Relaxed structures from a DFT study of the reaction Ge2H6(g) → GeH3* + GeH3* (dissociative adsorption) at the two atoms of one dimer (bare Si and bare Si) on otherwise H-covered Si(001)-2×1, with one C atom in the nearest like top site that isn't bonded to the site

They can include metastable forms and reference structures, such as a clean host or a free molecule. Learned potentials proposed many of the starting structures, and made any amorphous part.

A slab (CGe2H52Si111), relaxed in r2SCAN+rVV10 with the first 64 atoms held:
166
Lattice="15.3748 0 0 0 15.3748 0 0 0 27.5" pbc="T T F"
H 1.922 0.789 6
H 5.766 0.789 6
H 9.609 0.789 6
H 13.453 0.789 6
H 1.922 3.055 6
H 5.766 3.055 6
H 9.609 3.055 6
H 13.453 3.055 6
H 1.922 4.633 6
H 5.766 4.633 6
H 9.609 4.633 6
H 13.453 4.633 6
H 1.922 6.899 6
H 5.766 6.899 6
H 9.609 6.899 6
H 13.453 6.899 6
H 1.922 8.476 6
H 5.766 8.476 6
H 9.609 8.476 6
H 13.453 8.476 6
H 1.922 10.742 6
H 5.766 10.742 6
H 9.609 10.742 6
H 13.453 10.742 6
H 1.922 12.32 6
H 5.766 12.32 6
H 9.609 12.32 6
H 13.453 12.32 6
H 1.922 14.586 6
H 5.766 14.586 6
H 9.609 14.586 6
H 13.453 14.586 6
Si 1.922 1.922 6.968
Si 5.766 1.922 6.968
Si 9.609 1.922 6.968
Si 13.453 1.922 6.968
Si 1.922 5.766 6.968
Si 5.766 5.766 6.968
Si 9.609 5.766 6.968
Si 13.453 5.766 6.968
Si 1.922 9.609 6.968
Si 5.766 9.609 6.968
Si 9.609 9.609 6.968
Si 13.453 9.609 6.968
Si 1.922 13.453 6.968
Si 5.766 13.453 6.968
Si 9.609 13.453 6.968
Si 13.453 13.453 6.968
Si 0 1.922 8.327
Si 3.844 1.922 8.327
Si 7.687 1.922 8.327
Si 11.531 1.922 8.327
Si 0 5.766 8.327
Si 3.844 5.766 8.327
Si 7.687 5.766 8.327
Si 11.531 5.766 8.327
Si 0 9.609 8.327
Si 3.844 9.609 8.327
Si 7.687 9.609 8.327
Si 11.531 9.609 8.327
Si 0 13.453 8.327
Si 3.844 13.453 8.327
Si 7.687 13.453 8.327
Si 11.531 13.453 8.327
Si 3.886 0.007 9.696
Si 11.567 -0.001 9.683
Si 15.338 0.003 9.692
Si 3.868 3.844 9.674
Si 7.651 3.843 9.673
Si 11.586 3.843 9.662
Si 15.347 3.844 9.683
Si 3.886 7.681 9.696
Si 7.644 7.69 9.678
Si 11.568 7.689 9.682
Si 15.338 7.684 9.692
Si 3.878 11.531 9.688
Si 7.653 11.531 9.687
Si 11.556 11.532 9.692
Si 15.338 11.531 9.687
Si 7.644 15.373 9.679
Si 9.63 3.839 10.902
Si 9.601 7.712 10.932
Si 9.6 15.35 10.935
Si 1.923 0.003 10.962
Si 1.923 3.844 10.961
Si 1.923 7.684 10.962
Si 1.921 11.531 10.96
Si 9.6 11.534 10.974
Si 13.445 0.01 11.143
Si 5.752 3.843 11.103
Si 13.458 3.844 11.12
Si 13.445 7.677 11.143
Si 5.77 11.532 11.134
Si 13.447 11.532 11.134
Si 5.781 0.023 11.154
Si 5.781 7.665 11.152
Si 9.621 1.912 12.198
Si 9.621 5.771 12.189
Si 1.927 1.925 12.28
Si 1.926 5.763 12.281
Si 1.921 9.608 12.277
Si 9.601 9.606 12.283
Si 1.92 13.454 12.275
Si 9.598 13.459 12.29
Si 13.436 1.946 12.545
Si 13.435 5.742 12.544
Si 5.769 9.6 12.533
Si 13.445 9.606 12.537
Si 5.769 13.462 12.535
Si 13.444 13.457 12.539
Si 5.806 1.972 12.554
Si 5.804 5.716 12.551
Si 7.892 2.162 13.743
Si 7.894 5.525 13.73
Si 11.365 5.741 13.743
Si 0.108 1.928 13.772
Si 3.749 1.933 13.771
Si 11.37 1.947 13.751
Si 0.105 5.76 13.774
Si 3.749 5.755 13.77
Si 7.794 9.55 13.781
Si 0.107 9.608 13.771
Si 3.736 9.607 13.77
Si 11.409 9.599 13.778
Si 0.108 13.455 13.771
Si 3.734 13.455 13.767
Si 7.789 13.514 13.791
Si 11.411 13.462 13.783
C 8.437 3.847 14.583
Si 10.404 3.845 14.814
Si 0.722 0.004 14.987
Si 3.132 0.006 14.984
Si 10.797 0.03 14.98
Si 8.394 0.147 14.969
Si 0.718 3.844 14.999
Si 3.124 3.845 14.997
Si 8.392 7.541 14.96
Si 0.723 7.684 14.985
Si 3.129 7.681 14.982
Si 10.796 7.656 14.978
Si 0.719 11.531 14.989
Si 3.128 11.531 14.987
Si 8.39 11.529 14.991
Si 10.8 11.53 14.992
H 8.045 3.851 15.61
H 10.645 3.846 16.287
H 0.192 0.004 16.383
H 3.663 0.002 16.38
H 7.868 0.126 16.367
H 11.337 0.056 16.372
H 0.18 3.842 16.392
H 3.666 3.848 16.39
H 0.21 7.687 16.386
H 3.644 7.684 16.383
H 0.185 11.53 16.384
H 3.663 11.533 16.382
H 7.87 11.523 16.392
H 11.329 11.533 16.389
H 13.173 7.314 17.141
H 6.047 7.989 17.147
Ge 7.52 7.585 17.17
Ge 11.668 7.573 17.183
H 7.622 6.206 17.823
H 11.425 8.884 17.926
H 11.011 6.443 17.973
H 8.278 8.58 18.047
